Relaxed crystal structures

NaIn3S5 (Pbam), relaxed in r2SCAN:
{"group": "Pbam", "cell": {"a": 12.535, "b": 16.224, "c": 3.813}, "sites": [["Na", "4g", 0.247, 0.1283, 0], ["In", "2a", 0, 0, 0], ["In", "2d", 0, 0.5, 0.5], ["In", "4g", 0.0361, 0.3011, 0], ["In", "4h", 0.2109, 0.8789, 0.5], ["S", "4g", 0.0778, 0.8424, 0], ["S", "4g", 0.1365, 0.444, 0], ["S", "4h", 0.0853, 0.6406, 0.5], ["S", "4h", 0.1386, 0.0257, 0.5], ["S", "4h", 0.1671, 0.254, 0.5]]}

TlInS2 (R-3m), relaxed in r2SCAN:
{"group": "R-3m", "cell": {"a": 3.871, "c": 22.428}, "sites": [["In", "3a", 0, 0, 0], ["Tl", "3b", 0, 0, 0.5], ["S", "6c", 0, 0, 0.2693]]}

TlInS2 (R-3m), relaxed in PBEsol:
{"group": "R-3m", "cell": {"a": 3.844, "c": 21.964}, "sites": [["In", "3a", 0, 0, 0], ["Tl", "3b", 0, 0, 0.5], ["S", "6c", 0, 0, 0.2679]]}

AgInS2 (R-3m), relaxed in r2SCAN:
{"group": "R-3m", "cell": {"a": 3.787, "c": 19.265}, "sites": [["In", "3a", 0, 0, 0], ["Ag", "3b", 0, 0, 0.5], ["S", "6c", 0, 0, 0.2558]]}

PbIn2S4 (Pnma), relaxed in r2SCAN:
{"group": "Pnma", "cell": {"a": 11.902, "b": 3.867, "c": 13.747}, "sites": [["Pb", "4c", 0.7458, 0.25, 0.662], ["In", "4c", 0.4198, 0.25, 0.0982], ["In", "4c", 0.431, 0.25, 0.6128], ["S", "4c", 0.2054, 0.25, 0.1637], ["S", "4c", 0.1232, 0.25, 0.472], ["S", "4c", 0.5372, 0.25, 0.7806], ["S", "4c", 0.4118, 0.25, 0.4276]]}

BiInS3 (Pnma), relaxed in r2SCAN:
{"group": "Pnma", "cell": {"a": 9.435, "b": 3.926, "c": 13.244}, "sites": [["In", "4c", 0.1541, 0.25, 0.0429], ["Bi", "4c", 0.4797, 0.75, 0.1514], ["S", "4c", 1.0032, 0.75, 0.1148], ["S", "4c", 0.3382, 0.75, 0.9776], ["S", "4c", 0.3055, 0.25, 0.2063]]}

Pb2In2S5 (Cmcm), relaxed in r2SCAN:
{"group": "Cmcm", "cell": {"a": 3.857, "b": 13.358, "c": 16.793}, "sites": [["Pb", "4a", 0, 0, 0], ["In", "8f", 0, 0.2677, 0.1114], ["Pb", "4c", 0, 0.5238, 0.25], ["S", "4c", 0, 0.1748, 0.25], ["S", "8f", 0, 0.349, 0.5536], ["S", "8f", 0, 0.1114, 0.6455]]}

Pb2In2S5 (C2/m), relaxed in r2SCAN:
{"group": "C2/m", "cell": {"a": 14.341, "b": 3.86, "c": 9.265, "beta": 116.69}, "sites": [["Pb", "4i", 0.4065, 0, 0.6303], ["In", "4i", 0.8029, 0, 0.1877], ["S", "4i", 0.6259, 0, 0.9207], ["S", "4i", 0.2402, 0, 0.3195], ["S", "2c", 0, 0, 0.5]]}

Tl2PbIn2S5 (Cm), relaxed in r2SCAN:
{"group": "Cm", "cell": {"a": 15.041, "b": 3.84, "c": 10.304, "beta": 120.42}, "sites": [["Tl", "2a", 0, 0, 0], ["Pb", "2a", 0.4197, 0, 0.596], ["Tl", "2a", 0.6106, 0, 0.3917], ["In", "2a", 0.7912, 0, 0.1628], ["In", "2a", 0.2074, 0, 0.799], ["S", "2a", 0.6319, 0, 0.8997], ["S", "2a", 0.3739, 0, 0.0861], ["S", "2a", 0.2541, 0, 0.2979], ["S", "2a", 0.7843, 0, 0.7162], ["S", "2a", 0.0244, 0, 0.5371]]}

Tl2PbBiIn3S8 (C2/m), relaxed in r2SCAN:
{"group": "C2/m", "cell": {"a": 13.713, "b": 7.749, "c": 8.462, "beta": 122.72}, "sites": [["Bi", "2a", 0, 0, 0], ["In", "2b", 0, 0.5, 0], ["In", "4e", 0.25, 0.25, 0], ["Pb", "2c", 0, 0, 0.5], ["Tl", "4f", 0.25, 0.25, 0.5], ["S", "4i", 0.7391, 0, 0.2055], ["S", "4i", 0.2441, 0, 0.2025], ["S", "8j", 0.9813, 0.2618, 0.2125]]}

Tl2PbScIn3S8 (C2/m), relaxed in r2SCAN:
{"group": "C2/m", "cell": {"a": 13.366, "b": 7.646, "c": 8.429, "beta": 121.28}, "sites": [["Sc", "2a", 0, 0, 0], ["In", "2b", 0, 0.5, 0], ["In", "4e", 0.25, 0.25, 0], ["Pb", "2c", 0, 0, 0.5], ["Tl", "4f", 0.25, 0.25, 0.5], ["S", "4i", 0.7363, 0, 0.2014], ["S", "4i", 0.2295, 0, 0.1934], ["S", "8j", 0.9834, 0.2462, 0.2031]]}

Pb2BiIn3S8 (C2/m), relaxed in r2SCAN:
{"group": "C2/m", "cell": {"a": 13.174, "b": 7.929, "c": 8.14, "beta": 123.39}, "sites": [["Bi", "2a", 0, 0, 0], ["In", "2b", 0, 0.5, 0], ["In", "4e", 0.25, 0.25, 0], ["Pb", "4f", 0.25, 0.25, 0.5], ["S", "4i", 0.7418, 0, 0.2204], ["S", "4i", 0.2537, 0, 0.2313], ["S", "8j", 0.9847, 0.2646, 0.2154]]}

Tl3In3Se2S4 (C2/m), relaxed in r2SCAN:
{"group": "C2/m", "cell": {"a": 6.802, "b": 11.785, "c": 7.896, "beta": 106.81}, "sites": [["In", "2a", 0, 0, 0], ["In", "4g", 0, 0.3268, 0], ["Tl", "2d", 0, 0.5, 0.5], ["Tl", "4h", 0, 0.175, 0.5], ["Se", "4i", 0.7349, 0, 0.2045], ["S", "8j", 0.7305, 0.3349, 0.1884]]}
